Relaxed structures from a DFT study of the aqueous cleavage of the Si-N bond of Si(NH2)2F-NHSiH3 (a cluster model of silicon nitride) by HF with H3PO4; 3 further explicit waters, its parts already together

They can include metastable forms and fragments. Learned potentials proposed many of the starting structures.

The reactants' complex (2 F, 18 H, 3 N, 7 O, 1 P and 2 Si atoms, singlet), relaxed in B3LYP-D4 in a continuum of water:
33
pbc="F F F"
N -1.193 -0.305 -1.923
Si -2.013 0.479 -0.527
N -2.82 -0.777 0.288
F -2.969 1.541 -1.267
N -0.94 1.302 0.462
Si -0.297 2.922 0.418
F 0.69 -1.93 -1.073
O 0.911 -2.798 1.196
P 0.164 -2.13 2.396
O 0.43 -0.577 2.318
O -1.395 -2.249 2.173
O 0.538 -2.771 3.677
O 2.385 0.048 -1.18
O 2.679 0.33 1.512
O 0.769 1.393 -2.989
H -1.833 -0.736 -2.603
H -0.506 -1.051 -1.597
H -3.26 -1.505 -0.281
H -3.474 -0.495 1.023
H -0.523 0.699 1.186
H -0.915 3.624 -0.73
H -0.614 3.641 1.676
H 1.175 2.895 0.255
H 3.208 -0.243 -1.601
H 0.782 -2.405 0.238
H -0.595 0.389 -2.44
H -1.803 -1.72 1.424
H 1.79 -0.753 -1.173
H 2.642 0.251 0.523
H 1.369 -0.267 2.033
H 3.439 -0.206 1.787
H 0.74 2.352 -2.853
H 1.437 1.052 -2.348

The products' complex (2 F, 18 H, 3 N, 7 O, 1 P and 2 Si atoms, singlet), relaxed in B3LYP-D4 in a continuum of water:
33
pbc="F F F"
N 4.033 -0.812 2.485
Si 2.31 -0.064 2.063
N 0.633 0.793 1.816
F 1.834 -0.496 3.564
N -2.033 -1.112 0.007
Si -3.124 -2.056 -1.097
F 3.037 1.392 1.938
O 2.011 0.72 -2.384
P 0.494 0.578 -1.792
O -0.386 0.642 -3.021
O 0.435 -0.787 -1.073
O 0.284 1.713 -0.79
O 2.176 -1.071 0.803
O -2.393 1.678 -0.12
O -2.914 1.525 -2.853
H 4.463 -0.384 3.312
H 4.701 -0.698 1.714
H 0.498 1.567 2.475
H -2.298 -0.092 0.067
H -2.009 -1.478 0.967
H -4.503 -1.846 -0.617
H -2.702 -3.465 -0.988
H -2.904 -1.503 -2.444
H 3.977 -1.82 2.671
H 0.512 1.188 0.848
H -0.149 0.149 1.97
H -1.03 -1.085 -0.36
H 1.454 -0.969 0.094
H 2.689 0.696 -1.689
H -1.422 1.787 -0.279
H -2.756 1.712 -1.035
H -1.97 1.218 -2.95
H -2.95 2.382 -3.302

An intermediate (2 F, 18 H, 3 N, 7 O, 1 P and 2 Si atoms, singlet), relaxed in B3LYP-D4 in a continuum of water:
33
pbc="F F F"
N 1.571 1.326 -1.344
Si -0.259 1.45 -1.553
N -1.281 0.165 -0.71
F -0.128 0.397 -2.871
N -0.968 2.693 -2.469
Si -1.354 2.685 -4.165
F -0.282 2.324 -0.087
O 2.445 -0.525 0.439
P 1.524 -1.326 1.318
O 2.275 -2.663 1.721
O 1.321 -0.618 2.736
O 0.163 -1.626 0.717
O 0.786 -4.313 3.135
O -1.496 -3.203 2.14
O -0.24 1.522 2.577
H 1.87 0.575 -0.647
H 2.049 1.106 -2.224
H -1.824 -0.395 -1.376
H -1.969 -3.785 1.527
H -1.204 3.547 -1.964
H -2.329 1.623 -4.514
H -0.151 2.501 -5.014
H -1.956 4.006 -4.47
H 1.97 2.201 -0.985
H -0.69 -0.528 -0.155
H -1.94 0.572 -0.036
H 0.739 0.199 2.692
H 1.733 -3.299 2.287
H -0.112 -3.992 2.86
H -0.946 -2.607 1.566
H 0.077 2.259 3.122
H 0.843 -4.133 4.086
H -0.234 1.861 1.66

An intermediate (2 F, 18 H, 3 N, 7 O, 1 P and 2 Si atoms, singlet), relaxed in B3LYP-D4 in a continuum of water:
33
pbc="F F F"
N -0.938 -1.879 1.611
Si -1.176 -0.018 1.155
N -1.415 1.857 0.781
F -0.874 0.374 2.781
N 0.713 0.175 0.814
Si 1.787 0.803 2.118
F -2.824 -0.173 1.47
O -1.135 1.374 -2.588
P 0.371 1.946 -2.572
O 0.445 3.103 -3.512
O 1.256 0.757 -3.192
O 0.767 2.168 -1.128
O -1.381 -0.414 -0.534
O 1.576 -2.624 0.189
O 0.509 -1.604 -2.117
H -0.933 -2.02 2.626
H -1.707 -2.447 1.243
H -2.34 2.028 0.376
H 0.824 0.808 -0.015
H 1.1 -0.733 0.502
H 1.298 2.131 2.529
H 3.133 0.922 1.512
H 1.819 -0.17 3.226
H -0.069 -2.298 1.246
H -0.724 2.217 0.097
H -1.351 2.439 1.621
H 1.053 -0.138 -2.802
H -1.293 0.73 -1.849
H -2.251 -0.799 -0.722
H 2.543 -2.665 0.233
H 1.354 -2.413 -0.748
H -0.239 -1.257 -1.567
H 0.101 -2.179 -2.783

An intermediate (2 F, 18 H, 3 N, 7 O, 1 P and 2 Si atoms, singlet), relaxed in B3LYP-D4 in a continuum of water:
33
pbc="F F F"
N 1.477 1.332 -0.975
Si -0.148 1.344 -1.654
N -1.187 -0.145 -1.226
F 0.404 0.487 -3.028
N -0.869 2.561 -2.622
Si -0.835 2.701 -4.348
F -0.758 2.035 -0.187
O 2.166 -0.788 0.334
P 1.236 -1.287 1.475
O 1.927 -2.608 1.943
O 1.356 -0.313 2.71
O -0.192 -1.442 1.043
O 0.521 -4.003 3.589
O -1.801 -2.945 2.657
O 0.004 1.89 2.426
H 1.843 0.085 -0.206
H 2.217 1.35 -1.679
H -1.251 -0.819 -1.996
H -2.333 -3.541 2.107
H -1.355 3.305 -2.124
H -1.563 3.949 -4.694
H -1.507 1.567 -5.034
H 0.543 2.801 -4.893
H 1.66 2.072 -0.296
H -0.811 -0.66 -0.392
H -2.144 0.127 -0.975
H 0.835 0.555 2.613
H 1.396 -3.182 2.607
H 0.583 -4.954 3.411
H -1.301 -2.379 2.018
H 0.545 2.676 2.604
H -0.395 -3.737 3.309
H -0.263 1.968 1.485

An intermediate (2 F, 18 H, 3 N, 7 O, 1 P and 2 Si atoms, singlet), relaxed in B3LYP-D4 in a continuum of water:
33
pbc="F F F"
N -0.556 -2.141 1.816
Si -0.947 -0.298 1.328
N -1.524 1.486 0.904
F -0.747 0.169 2.937
N 0.768 0.016 0.878
Si 1.966 0.532 2.028
F -2.582 -0.673 1.584
O -0.429 0.272 -2.473
P 0.871 1.069 -2.572
O 0.972 2.08 -3.659
O 2.076 0.029 -2.736
O 1.107 1.793 -1.168
O -1.244 -0.884 -0.418
O -2.661 1.741 -1.805
O 1.849 -2.078 -1.087
H -1.366 -2.611 2.233
H -0.27 -2.706 1.011
H -2.253 1.786 1.558
H 0.952 1.177 -0.374
H 1.148 -0.723 0.273
H 1.622 1.876 2.551
H 3.266 0.615 1.314
H 2.147 -0.39 3.182
H 0.204 -2.201 2.501
H -1.927 1.591 -0.047
H -0.769 2.173 0.978
H 2.01 -0.77 -2.142
H -0.849 -0.405 -1.269
H -2.165 -1.125 -0.611
H -2.613 2.64 -2.164
H -1.879 1.274 -2.183
H 1.171 -2.703 -1.39
H 2.653 -2.61 -0.977
